Relaxed structures: F-43m BeTe(110) on I41/a SrZnF4(001)

4 cells of BeTe(110) on 3 of SrZnF4(001), with [1-10] along [110]; the film is strained by +2.0% and −3.9% in the plane and +0.0% along its normal. The learned potential PET-MAD placed the film on the substrate, for up to three pairs of terminations. DFT then relaxed up to 6 Å on each side of the interface, with the rest of the substrate held and the rest of the film rigid, and the same atoms of each slab alone.

The interface (40 Be, 84 F, 21 Sr, 40 Te and 21 Zn atoms), relaxed in r2SCAN+rVV10:
206
Lattice="5.4266 5.4266 0 -10.8533 5.4266 0 0 0 53.76" pbc="T T F"
F -1.057 1.279 7.371
F -4.368 4.148 7.372
F 1.059 4.148 7.372
F -6.484 6.706 7.371
F -1.057 6.706 7.371
F -4.368 9.575 7.372
Sr -2.714 2.712 8.325
Sr 2.713 2.712 8.325
Zn -5.428 5.426 8.269
Zn -0.002 5.426 8.269
Zn 5.425 5.426 8.269
Sr -2.714 8.139 8.325
F -6.794 4.487 9.277
F -1.367 4.487 9.277
F 4.059 4.487 9.277
F -9.475 6.354 9.269
F -4.049 6.354 9.269
F 1.378 6.354 9.269
F -1.389 1.826 10.238
F -4.026 3.589 10.243
F 1.401 3.589 10.243
F -6.816 7.252 10.238
F -1.389 7.252 10.238
F -4.026 9.016 10.243
Zn -5.427 2.714 11.213
Zn 0 2.714 11.213
Sr -8.141 5.425 11.199
Sr -2.714 5.425 11.199
Sr 2.713 5.425 11.199
Zn -5.427 8.14 11.213
F 0.899 1.335 12.2
F -6.324 4.092 12.201
F -0.897 4.092 12.201
F -4.527 6.761 12.2
F 0.899 6.761 12.2
F -6.324 9.519 12.201
F -1.804 1.348 13.101
F -3.623 4.079 13.101
F 1.804 4.079 13.101
F -7.23 6.774 13.101
F -1.804 6.774 13.101
F -3.623 9.505 13.101
Sr 0 0 14.103
Zn -2.713 2.713 14.103
Zn 2.713 2.713 14.103
Sr -5.427 5.427 14.103
Sr 0 5.427 14.103
Zn -2.713 8.14 14.103
F 1.348 1.803 15.106
F -6.774 3.623 15.106
F -1.348 3.623 15.106
F -4.079 7.23 15.106
F 1.348 7.23 15.106
F -6.774 9.05 15.106
F -1.348 0.91 15.988
F -4.079 4.517 15.988
F 1.348 4.517 15.988
F -6.774 6.337 15.988
F -1.348 6.337 15.988
F -4.079 9.943 15.988
Sr -5.427 2.713 16.991
Sr 0 2.713 16.991
Zn -8.14 5.427 16.991
Zn -2.713 5.427 16.991
Zn 2.713 5.427 16.991
Sr -5.427 8.14 16.991
F -7.23 4.061 17.993
F -1.804 4.061 17.993
F 3.623 4.061 17.993
F -9.05 6.792 17.993
F -3.623 6.792 17.993
F 1.804 6.792 17.993
F -0.91 1.366 18.876
F -4.517 4.061 18.876
F 0.91 4.061 18.876
F -6.337 6.792 18.876
F -0.91 6.792 18.876
F -4.517 9.488 18.876
Zn 0 0 19.878
Sr -2.713 2.713 19.878
Sr 2.713 2.713 19.878
Zn -5.427 5.427 19.878
Zn 0 5.427 19.878
Sr -2.713 8.14 19.878
F -6.792 4.517 20.881
F -1.366 4.517 20.881
F 4.061 4.517 20.881
F -9.488 6.336 20.881
F -4.061 6.337 20.881
F 1.366 6.336 20.881
F -4.064 3.806 21.643
F -1.369 7.239 21.664
F 1.483 3.401 21.915
F -6.71 7.249 21.866
F -4.001 8.996 21.913
F -1.477 1.925 22.008
Zn -5.462 2.846 22.508
Sr -2.635 5.491 22.74
Sr 2.654 5.346 22.767
Sr -8.197 5.529 22.841
Zn -5.425 8.195 22.921
Zn -0.047 2.807 23.068
F -0.379 4.722 23.306
F 1.073 7.077 23.45
F -6.298 4.183 23.613
F 0.697 1.119 23.71
F -6.387 9.517 23.916
F -4.434 6.95 24.091
F -1.747 6.954 24.625
F -3.17 4.441 24.819
F -3.734 9.604 24.829
F -7.27 6.671 24.896
F -0.958 2.72 24.951
F 1.782 3.626 24.967
F 2.77 6.197 25.109
Sr 0.289 5.748 25.332
Zn -3.042 7.998 25.532
Sr -5.381 5.032 25.607
Sr -0.329 0.265 25.696
Zn -2.776 2.739 25.756
F -4.763 2.673 25.886
Zn -8.113 7.953 26.218
F -7.059 3.559 26.792
F -3.79 6.628 26.848
F 0.776 2.043 27.13
F 3.233 4.499 27.161
Be -7.364 4.152 28.183
Te -6.867 6.626 28.225
Be -4.399 7.046 28.234
Te -2.409 2.28 28.281
Be 0.016 2.668 28.325
Be 2.573 5.262 28.32
Te -4.298 9.426 28.314
Te 0.142 5.07 28.393
Te -6.063 3.141 30.117
Be -3.64 3.435 30.161
Te -3.345 5.847 30.157
Be -0.931 6.159 30.253
Te 0.784 1.735 30.43
Te 3.455 4.448 30.437
Be -7.71 7.504 30.402
Be -5.043 10.232 30.449
Te -2.684 2.467 32.239
Be -6.995 4.076 32.233
Be -0.284 2.793 32.318
Te 0.025 5.185 32.291
Be 2.411 5.499 32.33
Te -6.672 6.462 32.302
Be -4.29 6.789 32.251
Te -3.959 9.175 32.314
Te 0.744 1.755 34.277
Te -6.039 3.112 34.277
Be -3.646 3.432 34.279
Te 3.458 4.469 34.277
Te -3.326 5.825 34.277
Be -0.933 6.145 34.279
Be -7.716 7.502 34.279
Be -5.003 10.215 34.279
Te -2.647 2.434 36.273
Be -0.255 2.753 36.275
Be -7.038 4.11 36.275
Te 0.066 5.147 36.273
Be 2.458 5.467 36.275
Te -6.717 6.504 36.273
Be -4.325 6.823 36.275
Te -4.004 9.217 36.273
Te 0.744 1.755 38.269
Te -6.039 3.112 38.269
Be -3.646 3.432 38.27
Te 3.458 4.469 38.269
Te -3.326 5.825 38.269
Be -0.933 6.145 38.27
Be -7.716 7.502 38.27
Be -5.003 10.215 38.27
Te -2.647 2.434 40.265
Be -0.255 2.753 40.266
Be -7.038 4.11 40.266
Te 0.066 5.147 40.265
Be 2.458 5.467 40.266
Te -6.717 6.504 40.265
Be -4.325 6.823 40.266
Te -4.004 9.217 40.265
Be -3.654 3.44 42.236
Be -0.941 6.153 42.236
Be -7.724 7.51 42.236
Be -5.011 10.223 42.236
Te 0.736 1.763 42.259
Te -6.047 3.12 42.259
Te 3.45 4.476 42.259
Te -3.334 5.833 42.259
Te -2.644 2.43 44.221
Te 0.07 5.143 44.221
Te -6.714 6.5 44.221
Te -4 9.213 44.221
Be -0.247 2.746 44.305
Be -7.03 4.103 44.305
Be 2.466 5.46 44.305
Be -4.317 6.816 44.305
Be -3.941 3.728 45.724
Be -1.228 6.441 45.724
Be -8.011 7.798 45.724
Be -5.298 10.511 45.724
Te 0.665 1.835 46.383
Te -6.118 3.192 46.383
Te 3.378 4.549 46.383
Te -3.405 5.905 46.383

The strained slab of F-43m BeTe(110) alone (40 Be and 40 Te atoms), relaxed in r2SCAN+rVV10:
80
Lattice="5.4266 5.4266 0 -10.8533 5.4266 0 0 0 32" pbc="T T F"
Te -2.726 2.52 6.875
Te -0.013 5.233 6.875
Te -6.796 6.59 6.875
Te -4.082 9.303 6.875
Be -0.54 3.047 7.526
Be -7.323 4.404 7.525
Be 2.173 5.76 7.525
Be -4.61 7.117 7.525
Te 0.75 1.757 9.036
Te -6.034 3.114 9.036
Be -3.639 3.433 8.961
Te 3.464 4.472 9.036
Te -3.32 5.828 9.036
Be -0.925 6.146 8.961
Be -7.709 7.504 8.961
Be -4.995 10.216 8.961
Te -2.656 2.452 11.002
Be -0.259 2.768 11.031
Be -7.042 4.125 11.031
Te 0.057 5.165 11.002
Be 2.454 5.482 11.031
Te -6.727 6.522 11.002
Be -4.329 6.838 11.031
Te -4.013 9.235 11.002
Te 0.744 1.766 13.006
Te -6.039 3.123 13.006
Be -3.646 3.442 13.007
Te 3.458 4.479 13.006
Te -3.325 5.836 13.006
Be -0.933 6.155 13.007
Be -7.716 7.512 13.007
Be -5.003 10.225 13.007
Te -2.647 2.444 15.002
Be -0.255 2.764 15.003
Be -7.038 4.12 15.003
Te 0.066 5.157 15.002
Be 2.458 5.477 15.003
Te -6.717 6.514 15.002
Be -4.325 6.834 15.003
Te -4.004 9.227 15.002
Te 0.744 1.766 16.997
Te -6.039 3.123 16.997
Be -3.646 3.442 16.999
Te 3.458 4.479 16.997
Te -3.325 5.836 16.997
Be -0.933 6.155 16.999
Be -7.716 7.512 16.999
Be -5.003 10.225 16.999
Te -2.647 2.444 18.993
Be -0.255 2.764 18.995
Be -7.038 4.12 18.995
Te 0.066 5.157 18.993
Be 2.458 5.477 18.995
Te -6.717 6.514 18.993
Be -4.325 6.834 18.995
Te -4.004 9.227 18.993
Te 0.736 1.774 20.987
Te -6.047 3.13 20.987
Be -3.654 3.451 20.964
Te 3.45 4.487 20.987
Te -3.334 5.844 20.987
Be -0.941 6.164 20.964
Be -7.724 7.521 20.964
Be -5.011 10.234 20.964
Te -2.644 2.441 22.949
Te 0.07 5.154 22.949
Te -6.714 6.511 22.949
Te -4 9.224 22.949
Be -0.247 2.757 23.033
Be -7.031 4.114 23.033
Be 2.466 5.47 23.033
Be -4.317 6.827 23.033
Be -3.941 3.738 24.453
Be -1.228 6.452 24.453
Be -8.011 7.808 24.453
Be -5.298 10.522 24.453
Te 0.665 1.846 25.112
Te -6.119 3.203 25.112
Te 3.378 4.559 25.112
Te -3.405 5.916 25.112
